Relaxed point defects in Li2CdSiS4 (Pmn21)

Each is one defect in a periodic cell, named by the atoms that it adds and removes. Nearby atoms may have rearranged, and its site needn't be the most stable one. Unless it was free, the lattice is the bulk crystal's, which may come from another functional.

P in place of one S atom (Cd8Li16PS31Si8, charge +1), loosely relaxed in r2SCAN+rVV10:
64
Lattice="7.6267 6.7579 -6.3155 7.6267 -6.7579 -6.3155 -7.6267 6.7579 -6.3155" pbc="T T T"
S 7.687 5.396 -16.822
Li 9.655 4.51 -15.835
Si 3.842 8.006 -15.779
Li 5.802 4.505 -15.713
S 3.704 1.342 -13.706
S 3.859 8.237 -13.666
S 1.669 4.473 -13.387
S 5.953 4.524 -13.376
S 9.367 4.576 -13.427
S 1.863 11.333 -13.376
S 7.369 1.124 -13.262
Cd 3.794 5.832 -12.915
Li 9.36 2.293 -12.66
Li 1.839 9.014 -12.693
Li 1.788 2.198 -12.598
Li 5.505 2.351 -12.56
Si 7.644 5.555 -12.623
Si 0.125 12.292 -12.624
S 7.701 -1.241 -10.587
S 7.67 5.4 -10.503
S -0.018 5.456 -10.524
S 3.862 5.842 -10.373
S -2.101 2.211 -10.315
S 9.762 2.215 -10.278
S 2.014 8.938 -10.288
S -2.22 9.066 -10.302
S 2.077 2.208 -10.193
S 5.505 2.266 -10.197
S 3.87 -0.822 -10.137
S 11.504 -0.865 -9.835
Li 2.008 4.547 -9.717
Si 3.625 7.766 -9.59
Li 9.534 -2.221 -9.451
Li 5.739 -2.149 -9.489
Cd -0.033 0.946 -9.47
Cd 7.628 1.025 -9.486
Si 3.815 1.2 -9.483
Li -1.926 4.51 -9.507
Li 9.622 4.514 -9.476
Li 5.682 4.56 -9.499
Cd -0.141 7.774 -9.513
S 3.824 1.342 -7.355
P 2.126 5.466 -7.367
S 3.223 7.389 -7.436
S 5.898 -2.268 -7.085
S 6.129 4.401 -7.116
S -1.401 4.553 -7.126
S 7.649 0.796 -6.961
S 7.564 -5.953 -6.911
S -0.084 0.841 -6.908
Li 5.619 -4.639 -6.411
Li 5.813 2.13 -6.354
Cd -3.584 5.793 -6.39
Si 0.111 5.888 -6.369
Si 7.606 -1.23 -6.33
Cd 3.845 -0.965 -6.315
Li 1.861 2.009 -6.319
Li -1.862 2.311 -6.098
Cd 4.103 5.093 -5.86
S 2.02 2.251 -3.96
S 3.827 -0.806 -3.776
S -2.252 2.186 -3.577
Si 3.743 1.232 -3.191
Cd -0.026 0.919 -3.138

P in place of one S atom (Cd8Li16PS31Si8, charge +3), relaxed in r2SCAN+rVV10:
64
Lattice="7.6267 6.7579 -6.3155 7.6267 -6.7579 -6.3155 -7.6267 6.7579 -6.3155" pbc="T T T"
S 7.519 5.301 -16.878
Li 9.516 4.378 -16.091
Li 5.609 4.51 -15.746
S 11.439 1.451 -13.716
S 3.847 8.096 -13.699
S 3.812 1.377 -13.605
S 9.426 4.663 -13.541
S 1.745 4.58 -13.399
S 1.672 11.225 -13.376
S 5.985 4.687 -13.315
S 7.475 0.941 -13.22
Li 1.826 2.268 -12.751
Li 1.847 8.919 -12.697
Li 9.484 1.883 -12.571
Si 0.033 5.569 -12.642
Cd 3.756 5.866 -12.563
Li 5.667 2.315 -12.429
Si 7.701 5.444 -12.418
S 7.613 -1.344 -10.528
S -0.058 5.418 -10.533
S 7.736 5.433 -10.369
S -2.158 2.29 -10.251
S 2.069 2.315 -10.327
S 2.067 8.875 -10.31
S 9.709 2.215 -10.249
S -2.171 8.995 -10.223
S 3.704 -0.882 -10.125
S 11.444 -0.834 -10.126
S 3.841 5.903 -10.054
Cd -0.045 0.975 -10.039
S 5.428 2.164 -9.927
Li 5.638 -2.222 -9.577
Si 3.638 1.137 -9.584
Li 9.569 -2.171 -9.466
Si 11.428 1.184 -9.503
Li 5.671 4.533 -9.518
Li 1.912 4.612 -9.534
Cd -0.057 7.713 -9.461
Si 3.799 7.95 -9.513
Cd 7.659 0.905 -9.445
Li 9.644 4.43 -9.389
Li -1.936 4.538 -9.423
Si -3.842 7.989 -9.4
P 1.226 -0.036 -7.636
S 3.121 1.006 -7.33
S 6.011 -2.265 -7.181
S 5.844 4.523 -7.156
S 1.687 4.746 -7.165
S -1.717 4.587 -7.075
S 7.59 -5.972 -6.86
S 7.539 0.845 -6.92
Si 7.568 5.468 -6.358
Cd -3.869 5.787 -6.39
Cd 3.85 5.913 -6.359
Li 5.747 -4.51 -6.333
Li -2.007 2.409 -6.319
Si -0.046 5.659 -6.318
Li 5.837 2.336 -6.24
Cd 4.206 -1.08 -6.038
Li 2.182 2.828 -6.02
S -2.117 2.216 -3.975
S 2.044 2.234 -3.806
S 3.787 -0.834 -3.638
Cd -0.075 1.053 -3.057

P in place of one S atom (Cd8Li16PS31Si8, charge +2, atomic moments summing to 0.5 μB), loosely relaxed in r2SCAN+rVV10:
64
Lattice="7.6267 6.7579 -6.3155 7.6267 -6.7579 -6.3155 -7.6267 6.7579 -6.3155" pbc="T T T"
S 7.611 5.434 -16.832
Li 9.524 4.426 -15.815
Li 5.674 4.536 -15.816
S 11.483 1.399 -13.725
S 3.947 8.118 -13.697
S 3.868 1.386 -13.641
S 9.455 4.228 -13.366
S 1.742 4.622 -13.394
S 6.039 4.689 -13.428
S 1.688 11.254 -13.389
S 7.518 0.94 -13.207
Li 1.841 2.276 -12.857
Li 1.945 8.964 -12.683
Li 9.518 1.983 -12.558
Si 7.864 5.375 -12.607
Si 0.031 5.625 -12.626
Cd 3.845 5.845 -12.621
Li 5.714 2.369 -12.437
S 7.618 -1.348 -10.547
S 7.708 5.405 -10.512
S -0.022 5.47 -10.517
S 2.019 2.314 -10.437
S -2.223 2.333 -10.344
S 2.113 8.944 -10.293
S -2.135 9.01 -10.267
S 3.699 -0.89 -10.18
S 9.674 2.205 -10.187
S 11.455 -0.82 -10.108
S 3.861 5.917 -10.095
Cd -0.13 1.092 -9.829
S 5.351 2.164 -9.843
Li 5.645 -2.217 -9.563
Si 3.537 1.12 -9.644
Li 1.947 4.599 -9.568
Li 9.574 -2.156 -9.461
Si 11.42 1.209 -9.499
Li -1.932 4.572 -9.481
Li 5.702 4.562 -9.475
Cd -0.009 7.774 -9.453
Si 3.828 7.959 -9.524
Cd 7.611 0.894 -9.437
Li 9.601 4.49 -9.43
Si -3.802 7.992 -9.442
S 2.876 0.899 -7.408
P 0.765 0.653 -7.337
S 5.985 -2.165 -7.16
S 1.722 4.747 -7.177
S 5.901 4.54 -7.087
S -1.684 4.578 -7.117
S 7.615 -5.943 -6.937
S 7.624 0.902 -6.907
Li 5.794 -4.468 -6.421
Cd -3.84 5.787 -6.441
Li 5.828 2.299 -6.296
Li -1.838 2.375 -6.342
Si 7.624 5.537 -6.327
Si -0.023 5.657 -6.343
Cd 3.876 5.897 -6.335
Cd 3.877 -1.305 -6.148
Li 2.072 2.783 -6.045
S -2.08 2.223 -3.979
S 2.07 2.252 -3.802
S 3.803 -0.819 -3.692
Cd -0.041 0.951 -3.145

P in place of one S atom (Cd20Li40PS79Si20, charge -1), relaxed in r2SCAN+rVV10:
160
Lattice="-15.2535 0 0 -7.6267 -6.7579 12.631 -7.6267 13.5158 6.3155" pbc="T T T"
S -17.366 2.216 2.354
S -13.141 2.216 2.353
S -9.72 2.231 2.355
S -5.533 2.231 2.356
S -11.433 -0.838 2.527
S -3.821 -0.837 2.527
Cd -7.627 0.984 3.139
Si -11.44 1.213 3.119
Si -3.813 1.214 3.119
Li -17.197 4.497 3.122
Li -13.309 4.496 3.123
Li -9.56 4.526 3.113
Li -5.693 4.527 3.113
Cd -15.252 0.979 3.373
S -19.113 1.347 5.24
S -11.39 1.346 5.24
S -19.08 8.101 5.247
S -11.426 8.101 5.247
S -16.943 -2.301 5.537
S -13.565 -2.304 5.537
S -9.342 -2.211 5.546
S -5.91 -2.211 5.546
S -9.327 4.54 5.529
S -5.927 4.541 5.528
S -16.962 4.551 5.53
S -13.545 4.551 5.53
S -21.177 11.295 5.524
S -16.958 11.286 5.536
S -13.549 11.286 5.536
S -9.33 11.296 5.524
S -7.625 0.843 5.69
S -15.253 7.612 5.684
S -7.627 7.614 5.668
P -15.25 0.93 5.838
Cd -18.978 -0.971 6.247
Cd -11.531 -0.973 6.246
Si -15.253 -1.158 6.285
Si -7.626 -1.196 6.291
Li -17.186 2.248 6.309
Li -13.316 2.25 6.313
Li -9.479 2.238 6.298
Li -5.772 2.239 6.297
Si -15.253 5.569 6.29
Si -7.627 5.579 6.284
Cd -19.063 5.79 6.279
Cd -11.444 5.791 6.279
Li -21.017 9.006 6.288
Li -17.131 8.989 6.285
Li -13.376 8.989 6.286
Li -9.49 9.007 6.289
Si -15.253 12.317 6.295
Si -7.627 12.337 6.292
Cd -19.078 12.534 6.308
Cd -11.429 12.534 6.308
S -15.253 -1.45 8.431
S -7.627 -1.337 8.418
S -15.253 5.438 8.416
S -7.627 5.454 8.409
S -22.88 12.239 8.395
S -15.253 12.182 8.416
S -17.371 -4.544 8.696
S -13.138 -4.544 8.697
S -9.742 -4.532 8.679
S -5.513 -4.531 8.68
S -20.79 2.237 8.705
S -9.719 2.237 8.705
S -17.398 2.259 8.726
S -13.11 2.259 8.727
S -20.767 9.006 8.691
S -17.367 8.995 8.692
S -13.14 8.995 8.692
S -9.74 9.008 8.692
S -19.068 -0.823 8.819
S -11.441 -0.823 8.818
S -19.074 5.923 8.832
S -11.433 5.924 8.832
Cd -15.254 0.92 9.247
Li -20.924 -2.224 9.431
Li -17.219 -2.236 9.444
Li -13.289 -2.237 9.445
Li -9.584 -2.223 9.429
Cd -7.627 0.968 9.447
Li -20.943 4.535 9.442
Li -17.199 4.544 9.447
Li -13.306 4.545 9.449
Li -9.564 4.535 9.442
Cd -15.253 7.746 9.441
Cd -22.881 7.767 9.444
Si -19.072 7.959 9.444
Si -11.435 7.96 9.445
Si -19.079 1.202 9.457
Si -11.429 1.202 9.457
Li -20.963 11.321 9.464
Li -17.2 11.296 9.46
Li -13.307 11.296 9.461
Li -9.544 11.324 9.465
S -19.071 -5.437 11.566
S -11.435 -5.437 11.567
S -19.083 1.322 11.586
S -11.422 1.32 11.587
S -19.064 8.077 11.568
S -11.443 8.078 11.568
S -21.178 -2.233 11.84
S -16.958 -2.24 11.846
S -13.549 -2.241 11.848
S -9.327 -2.232 11.839
S -24.584 4.518 11.848
S -21.178 4.518 11.849
S -16.954 4.527 11.847
S -13.554 4.527 11.849
S -15.253 0.826 11.894
S -15.253 -5.923 11.992
S -7.626 -5.907 11.972
S -22.879 0.838 12.001
S -22.88 7.587 11.996
S -15.254 7.604 11.993
Li -21.014 -4.534 12.602
Li -17.124 -4.534 12.593
Li -13.382 -4.535 12.593
Li -9.491 -4.533 12.602
Si -22.879 -1.2 12.602
Si -15.254 -1.176 12.57
Cd -19.062 -0.991 12.6
Cd -11.444 -0.993 12.6
Li -24.743 2.223 12.609
Li -21.016 2.224 12.609
Li -17.103 2.206 12.564
Li -13.402 2.206 12.564
Si -22.881 5.553 12.604
Si -15.254 5.566 12.601
Cd -19.066 5.771 12.599
Cd -11.441 5.772 12.599
Li -24.752 8.965 12.611
Li -21.008 8.963 12.613
Li -17.126 9.005 12.59
Li -13.381 9.005 12.59
S -22.879 -1.338 14.726
S -15.253 -1.306 14.703
S -22.88 5.419 14.729
S -15.254 5.429 14.722
S -24.987 2.225 15.01
S -20.773 2.225 15.009
S -17.366 2.229 14.981
S -13.141 2.229 14.981
S -26.697 5.902 15.149
S -19.065 5.902 15.149
S -19.072 -0.845 15.158
S -11.435 -0.846 15.158
Cd -15.253 0.988 15.747
Cd -22.88 0.965 15.764
Si -26.698 1.193 15.755
Si -19.062 1.193 15.755
Li -24.824 4.523 15.764
Li -20.937 4.522 15.764
Li -17.193 4.522 15.755
Li -13.314 4.521 15.756
Cd -22.881 7.736 15.76
Cd -15.254 7.74 15.752
Si -26.699 7.939 15.761
Si -19.062 7.939 15.762

P in place of one S atom (Cd20Li40PS79Si20, atomic moments summing to 0.5 μB), relaxed in r2SCAN+rVV10:
160
Lattice="-15.2535 0 0 -7.6267 -6.7579 12.631 -7.6267 13.5158 6.3155" pbc="T T T"
S -17.358 2.23 2.326
S -13.15 2.229 2.327
S -9.745 2.217 2.415
S -5.509 2.217 2.415
S -11.458 -0.846 2.528
S -3.797 -0.845 2.528
Cd -7.627 0.965 3.137
Si -11.478 1.194 3.126
Si -3.776 1.194 3.126
Li -17.193 4.522 3.097
Li -13.313 4.521 3.097
Li -9.574 4.524 3.134
Li -5.679 4.523 3.135
Cd -15.254 0.962 3.156
S -19.079 8.111 5.25
S -11.427 8.111 5.25
S -18.952 1.323 5.259
S -11.554 1.322 5.26
S -16.968 -2.28 5.544
S -13.539 -2.281 5.544
S -9.329 -2.216 5.531
S -5.923 -2.216 5.531
S -9.335 4.514 5.538
S -5.919 4.513 5.539
S -16.96 4.614 5.501
S -13.547 4.614 5.501
S -21.176 11.271 5.513
S -16.959 11.3 5.537
S -13.547 11.3 5.538
S -9.33 11.27 5.513
P -15.252 0.85 5.666
S -7.626 0.855 5.69
S -7.626 7.576 5.679
S -15.253 7.663 5.685
Si -15.253 -1.263 6.31
Si -7.626 -1.185 6.293
Cd -19.058 -0.992 6.294
Cd -11.448 -0.993 6.295
Li -9.553 2.2 6.265
Li -5.7 2.2 6.265
Si -7.627 5.541 6.293
Si -15.254 5.627 6.28
Cd -19.094 5.813 6.287
Cd -11.413 5.813 6.287
Li -21.026 8.985 6.29
Li -17.141 9.01 6.29
Li -13.365 9.01 6.291
Li -9.48 8.984 6.29
Si -15.253 12.326 6.296
Si -7.627 12.306 6.27
Cd -19.086 12.529 6.293
Cd -11.42 12.529 6.293
Li -17.127 2.419 6.372
Li -13.378 2.419 6.373
S -15.253 -1.418 8.443
S -7.626 -1.326 8.414
S -7.626 5.411 8.416
S -15.253 5.453 8.399
S -22.88 12.178 8.381
S -15.253 12.178 8.419
S -17.364 -4.547 8.695
S -13.145 -4.548 8.697
S -9.742 -4.534 8.689
S -5.513 -4.534 8.689
S -20.76 2.225 8.682
S -17.351 2.226 8.734
S -13.157 2.227 8.735
S -9.748 2.225 8.681
S -20.773 8.981 8.692
S -17.37 8.993 8.693
S -13.137 8.993 8.693
S -9.734 8.981 8.692
S -19.058 -0.845 8.844
S -11.451 -0.846 8.844
S -19.068 5.914 8.835
S -11.439 5.915 8.835
Li -20.935 -2.232 9.439
Li -9.572 -2.232 9.438
Cd -15.253 0.909 9.427
Cd -7.627 0.992 9.435
Li -20.933 4.519 9.445
Li -17.187 4.542 9.448
Li -13.318 4.542 9.449
Li -9.574 4.519 9.444
Cd -22.88 7.725 9.441
Si -19.069 7.951 9.449
Si -11.438 7.951 9.449
Li -20.957 11.283 9.448
Li -17.206 11.294 9.443
Li -13.3 11.293 9.443
Li -9.55 11.284 9.448
Li -17.212 -2.261 9.471
Li -13.294 -2.262 9.471
Si -19.068 1.19 9.459
Si -11.44 1.19 9.459
Cd -15.253 7.756 9.451
S -19.068 -5.437 11.571
S -11.439 -5.438 11.571
S -19.075 1.324 11.581
S -11.431 1.323 11.581
S -19.061 8.078 11.572
S -11.445 8.078 11.572
S -21.179 -2.224 11.842
S -9.328 -2.223 11.841
S -24.584 4.519 11.848
S -21.177 4.519 11.849
S -16.955 4.527 11.849
S -13.552 4.527 11.849
S -13.547 -2.25 11.87
S -16.959 -2.25 11.87
S -15.254 -5.908 12.013
S -7.627 -5.932 11.973
S -15.253 0.817 11.99
S -22.88 0.851 11.985
S -22.88 7.585 11.993
S -15.254 7.603 11.999
Li -21.021 -4.532 12.566
Li -17.135 -4.542 12.633
Li -13.371 -4.542 12.633
Li -9.485 -4.532 12.566
Si -22.88 -1.185 12.596
Si -15.253 -1.21 12.616
Cd -19.066 -0.987 12.609
Cd -11.441 -0.988 12.61
Li -24.746 2.227 12.608
Li -21.013 2.227 12.608
Li -17.116 2.22 12.589
Li -13.39 2.22 12.589
Si -22.881 5.551 12.606
Si -15.254 5.564 12.604
Cd -19.068 5.768 12.605
Cd -11.439 5.769 12.605
Li -24.754 8.949 12.613
Li -21.005 8.949 12.614
Li -17.124 8.995 12.599
Li -13.383 8.995 12.6
S -22.88 -1.311 14.72
S -15.253 -1.343 14.741
S -22.88 5.418 14.731
S -15.254 5.422 14.725
S -24.997 2.232 15.007
S -20.763 2.232 15.006
S -17.356 2.221 14.995
S -13.151 2.221 14.995
S -19.065 -0.843 15.159
S -11.443 -0.843 15.16
S -26.698 5.903 15.154
S -19.064 5.902 15.154
Li -17.195 4.517 15.748
Li -13.312 4.516 15.749
Cd -15.254 7.731 15.747
Cd -22.879 0.994 15.761
Cd -15.253 0.97 15.76
Si -26.7 1.196 15.759
Si -19.06 1.196 15.758
Li -24.825 4.526 15.765
Li -20.935 4.525 15.765
Cd -22.881 7.727 15.775
Si -26.695 7.939 15.764
Si -19.067 7.938 15.764
